Relaxed structures: R-3m LaSb5O12(10-11) on P63/mmc InSe(0001)

2 cells of LaSb5O12(10-11) on 6 of InSe(0001), with [01-1-1] along [1-100]; the film is strained by +3.1% and −4.3% in the plane and +0.7% along its normal. The learned potential PET-MAD placed the film on the substrate, for up to three pairs of terminations. DFT then relaxed up to 6 Å on each side of the interface, with the rest of the substrate held and the rest of the film rigid, and the same atoms of each slab alone.

The interface (36 In, 8 La, 96 O, 40 Sb and 36 Se atoms), relaxed in r2SCAN+rVV10:
216
Lattice="0 6.9726 0 -12.0769 0 0 0 0 64" pbc="T T F"
Se -12.07 2.33 7.439
Se -8.045 2.33 7.439
Se -4.019 2.33 7.439
Se -10.058 5.816 7.439
Se -6.032 5.816 7.439
Se -2.006 5.816 7.439
In -10.058 1.17 8.709
In -6.033 1.17 8.709
In -2.007 1.17 8.709
In -12.071 4.656 8.709
In -8.045 4.656 8.709
In -4.02 4.656 8.709
In -10.064 1.162 11.507
In -6.038 1.162 11.507
In -2.013 1.162 11.507
In -8.051 4.648 11.507
In -4.026 4.648 11.507
In 0 4.648 11.507
Se -8.051 2.324 12.774
Se -4.026 2.324 12.774
Se 0 2.324 12.774
Se -10.064 5.81 12.774
Se -6.038 5.81 12.774
Se -2.013 5.81 12.774
Se -10.064 1.162 15.903
Se -6.038 1.162 15.903
Se -2.013 1.162 15.903
Se -8.051 4.648 15.903
Se -4.026 4.648 15.903
Se 0 4.648 15.903
In -8.051 2.324 17.171
In -4.026 2.324 17.171
In 0 2.324 17.171
In -10.064 5.81 17.171
In -6.038 5.81 17.171
In -2.013 5.81 17.171
In -8.051 2.324 19.962
In -4.026 2.324 19.962
In 0 2.324 19.962
In -10.064 5.81 19.962
In -6.038 5.81 19.962
In -2.013 5.81 19.962
Se -10.064 1.162 21.229
Se -6.038 1.162 21.229
Se -2.013 1.162 21.229
Se -8.051 4.648 21.229
Se -4.026 4.648 21.229
Se 0 4.648 21.229
Se -8.051 2.324 24.358
Se -4.026 2.324 24.358
Se 0 2.324 24.358
Se -10.064 5.81 24.358
Se -6.038 5.81 24.358
Se -2.013 5.81 24.358
In -10.062 1.161 25.647
In -6.041 1.165 25.632
In -2.011 1.169 25.605
In -12.075 4.646 25.616
In -8.056 4.646 25.636
In -4.021 4.645 25.608
In -6.045 1.16 28.43
In -1.967 1.201 28.374
In -12.006 4.639 28.393
In -8.088 4.584 28.435
In -3.983 4.641 28.377
In -10.039 1.133 28.46
Se -6.022 5.753 29.604
Se -1.961 5.841 29.596
Se -12.062 2.333 29.7
Se -8.035 2.294 29.747
Se -3.994 2.324 29.664
Se -10.055 5.785 29.729
O -7.882 6.557 31.902
O -3.369 4.75 32.196
Sb -4.257 6.451 32.358
Sb -2.357 3.456 33.262
Sb -8.272 6.423 33.667
O -3.177 0.292 33.825
O -5.529 5.883 33.804
O -11.223 2.719 33.963
O -8.726 4.471 34.006
O -10.052 6.794 34.311
O -1.517 4.801 34.416
O -0.488 0.181 34.507
O -7.55 1.108 34.495
O -3.865 3.301 34.521
O -6.345 3.332 34.611
Sb -11.158 1.288 35.225
Sb -5.097 4.645 35.327
Sb -2.082 6.488 35.329
Sb -8.097 3.018 35.351
La -11.157 4.633 35.353
La -5.115 1.176 35.498
O -3.81 5.894 36.026
O -9.696 2.286 36.054
O -6.398 5.933 36.171
O -2.658 1.174 36.272
O -0.214 2.566 36.332
O -8.748 4.536 36.524
O -10.939 0.026 36.8
O -7.134 2.157 36.872
O -4.818 3.497 36.905
O -1.165 5.659 36.87
Sb -1.777 2.479 37.48
Sb -7.859 5.947 37.523
O -5.055 1.121 38.034
O -11.098 4.63 38.052
Sb -6.008 2.854 38.317
Sb -12.047 6.34 38.317
O -0.949 1.077 38.593
O -6.987 4.564 38.593
Sb -10.251 3.216 39.166
Sb -4.212 6.702 39.166
O -10.906 0.062 39.761
O -7.198 2.209 39.754
O -4.868 3.548 39.761
O -1.159 5.696 39.754
O -3.352 1.018 40.385
O -11.79 3.128 40.386
O -9.391 4.504 40.385
O -5.752 6.614 40.386
O -2.229 3.278 40.538
O -8.268 6.765 40.538
Sb -6.936 0.971 41.281
La -0.894 0.971 41.28
Sb -3.917 2.716 41.283
La -6.932 4.457 41.28
Sb -0.898 4.457 41.281
Sb -9.955 6.202 41.283
O -5.608 2.155 42.023
O -11.646 5.641 42.023
O -10.519 0.929 42.177
O -8.121 2.3 42.176
O -4.48 4.415 42.177
O -2.083 5.787 42.176
O -2.963 1.88 42.8
O -0.633 3.217 42.806
O -9.002 5.366 42.8
O -6.672 6.703 42.806
Sb -9.659 2.218 43.399
Sb -3.621 5.704 43.399
O -0.844 0.866 43.967
O -6.882 4.353 43.967
Sb -1.822 2.575 44.245
Sb -7.86 6.061 44.245
O -8.839 0.799 44.521
O -2.801 4.285 44.521
Sb -6.064 2.937 45.094
Sb -0.026 6.423 45.094
O -3.011 1.931 45.682
O -0.682 3.269 45.689
O -9.05 5.417 45.682
O -6.72 6.756 45.689
O -11.243 0.739 46.313
O -7.603 2.849 46.314
O -5.204 4.226 46.313
O -1.565 6.336 46.314
O -10.12 3 46.466
O -4.081 6.486 46.466
La -8.784 0.692 47.208
Sb -2.75 0.693 47.209
Sb -11.807 2.437 47.211
Sb -8.788 4.179 47.209
La -2.745 4.178 47.208
Sb -5.768 5.923 47.211
O -1.421 1.876 47.951
O -7.46 5.363 47.951
O -6.332 0.65 48.105
O -3.934 2.022 48.104
O -0.294 4.137 48.105
O -9.973 5.508 48.104
O -10.854 1.601 48.727
O -8.524 2.938 48.734
O -4.815 5.087 48.727
O -2.486 6.425 48.734
Sb -5.473 1.939 49.327
Sb -11.511 5.425 49.327
O -8.734 0.588 49.895
O -2.696 4.074 49.895
Sb -9.712 2.296 50.172
Sb -3.674 5.783 50.172
O -4.653 0.52 50.449
O -10.691 4.006 50.449
Sb -1.833 2.695 50.984
Sb -7.905 6.164 51.019
O -8.521 2.986 51.618
O -4.887 5.155 51.583
O -2.557 6.502 51.616
O -10.822 1.644 51.703
O -0.951 4.115 51.967
O -9.487 6.071 52.139
O -7.037 0.485 52.263
O -3.309 2.704 52.327
O -5.888 2.736 52.44
O -12.053 6.332 52.467
La -4.577 0.491 52.983
La -10.624 4.024 53.125
Sb -7.609 2.161 53.171
Sb -4.612 4 53.153
Sb -1.602 5.634 53.154
Sb -10.594 0.379 53.282
O -3.364 5.31 53.872
O -2.149 0.559 53.989
O -9.202 1.509 54.009
O -5.841 5.333 53.988
O -8.188 3.86 54.056
O -11.715 1.858 54.194
O -0.946 4.202 54.485
O -10.47 5.916 54.541
O -6.498 1.391 54.706
O -4.2 2.789 54.689
Sb -1.434 2.238 54.819
Sb -7.373 5.203 55.221
Sb -5.426 2.244 56.15
O -6.449 3.875 56.365
O -1.989 2.149 56.55

The strained slab of R-3m LaSb5O12(10-11) alone (8 La, 96 O and 40 Sb atoms), relaxed in r2SCAN+rVV10:
144
Lattice="0 6.9726 0 -12.0769 0 0 0 0 38.4" pbc="T T F"
O -7.751 6.496 6.898
O -3.206 4.763 7.081
Sb -4.225 6.386 7.285
Sb -2.303 3.442 8.222
Sb -8.271 6.411 8.624
O -3.176 0.271 8.748
O -5.467 5.829 8.737
O -11.254 2.716 8.921
O -8.735 4.458 8.991
O -10.054 6.788 9.25
O -3.853 3.301 9.434
O -1.499 4.786 9.395
O -0.489 0.178 9.454
O -7.553 1.095 9.471
O -6.334 3.316 9.572
Sb -11.159 1.283 10.177
Sb -8.088 3.009 10.312
La -11.141 4.622 10.32
Sb -5.075 4.626 10.274
Sb -2.078 6.482 10.277
La -5.112 1.162 10.44
O -9.7 2.29 10.999
O -3.801 5.888 10.984
O -6.391 5.915 11.097
O -2.653 1.178 11.201
O -0.205 2.557 11.3
O -8.739 4.519 11.503
O -10.927 0.018 11.748
O -7.126 2.148 11.832
O -1.162 5.666 11.828
O -4.8 3.481 11.852
Sb -1.775 2.471 12.432
Sb -7.841 5.943 12.467
O -5.045 1.116 12.986
O -11.092 4.626 13.008
Sb -5.998 2.851 13.27
Sb -12.036 6.338 13.27
O -0.938 1.075 13.546
O -6.977 4.562 13.546
Sb -10.24 3.213 14.119
Sb -4.202 6.7 14.119
O -10.896 0.06 14.714
O -7.187 2.207 14.707
O -4.858 3.546 14.714
O -1.149 5.693 14.707
O -3.342 1.016 15.338
O -11.78 3.126 15.339
O -9.38 4.502 15.338
O -5.741 6.612 15.339
O -2.219 3.276 15.491
O -8.257 6.762 15.491
Sb -6.926 0.969 16.234
La -0.883 0.969 16.233
Sb -3.906 2.713 16.236
La -6.921 4.455 16.233
Sb -0.887 4.455 16.234
Sb -9.944 6.2 16.236
O -5.597 2.153 16.977
O -11.636 5.639 16.977
O -10.508 0.927 17.13
O -8.111 2.298 17.13
O -4.47 4.413 17.13
O -2.072 5.784 17.13
O -2.953 1.878 17.753
O -0.623 3.215 17.759
O -8.991 5.364 17.753
O -6.662 6.701 17.759
Sb -9.649 2.216 18.352
Sb -3.61 5.702 18.352
O -0.833 0.864 18.92
O -6.872 4.35 18.92
Sb -1.811 2.573 19.198
Sb -7.85 6.059 19.198
O -8.829 0.797 19.474
O -2.79 4.283 19.474
Sb -6.054 2.935 20.047
Sb -0.015 6.421 20.047
O -3.001 1.929 20.635
O -0.671 3.267 20.642
O -9.039 5.415 20.635
O -6.71 6.754 20.642
O -11.232 0.737 21.266
O -7.593 2.847 21.267
O -5.194 4.223 21.266
O -1.554 6.333 21.267
O -10.109 2.998 21.419
O -4.071 6.484 21.419
La -8.774 0.69 22.161
Sb -2.739 0.69 22.162
Sb -11.796 2.435 22.164
Sb -8.778 4.177 22.162
La -2.735 4.176 22.161
Sb -5.758 5.921 22.164
O -1.411 1.874 22.904
O -7.449 5.36 22.904
O -6.322 0.648 23.058
O -3.924 2.019 23.057
O -0.283 4.135 23.058
O -9.962 5.506 23.057
O -10.843 1.599 23.68
O -8.513 2.936 23.687
O -4.805 5.085 23.68
O -2.475 6.422 23.687
Sb -5.462 1.937 24.28
Sb -11.501 5.423 24.28
O -8.723 0.585 24.848
O -2.685 4.072 24.848
Sb -9.702 2.294 25.125
Sb -3.663 5.78 25.125
O -4.642 0.518 25.402
O -10.681 4.004 25.402
Sb -1.822 2.693 25.937
Sb -7.894 6.161 25.972
O -4.877 5.153 26.536
O -8.511 2.984 26.571
O -2.546 6.5 26.569
O -10.811 1.642 26.656
O -0.94 4.113 26.92
O -9.477 6.069 27.091
O -7.026 0.483 27.216
O -3.298 2.701 27.28
O -5.877 2.734 27.393
O -12.043 6.33 27.42
La -4.566 0.488 27.936
Sb -7.598 2.158 28.124
La -10.614 4.022 28.078
Sb -4.602 3.998 28.106
Sb -1.591 5.632 28.107
Sb -10.584 0.377 28.235
O -3.354 5.308 28.825
O -2.139 0.557 28.942
O -5.831 5.331 28.941
O -9.191 1.507 28.962
O -8.178 3.858 29.009
O -11.705 1.856 29.147
O -0.935 4.2 29.438
O -10.459 5.914 29.494
O -4.189 2.787 29.642
O -6.488 1.389 29.66
Sb -1.423 2.235 29.772
Sb -7.362 5.201 30.174
Sb -5.415 2.241 31.103
O -6.438 3.873 31.319
O -1.978 2.147 31.503
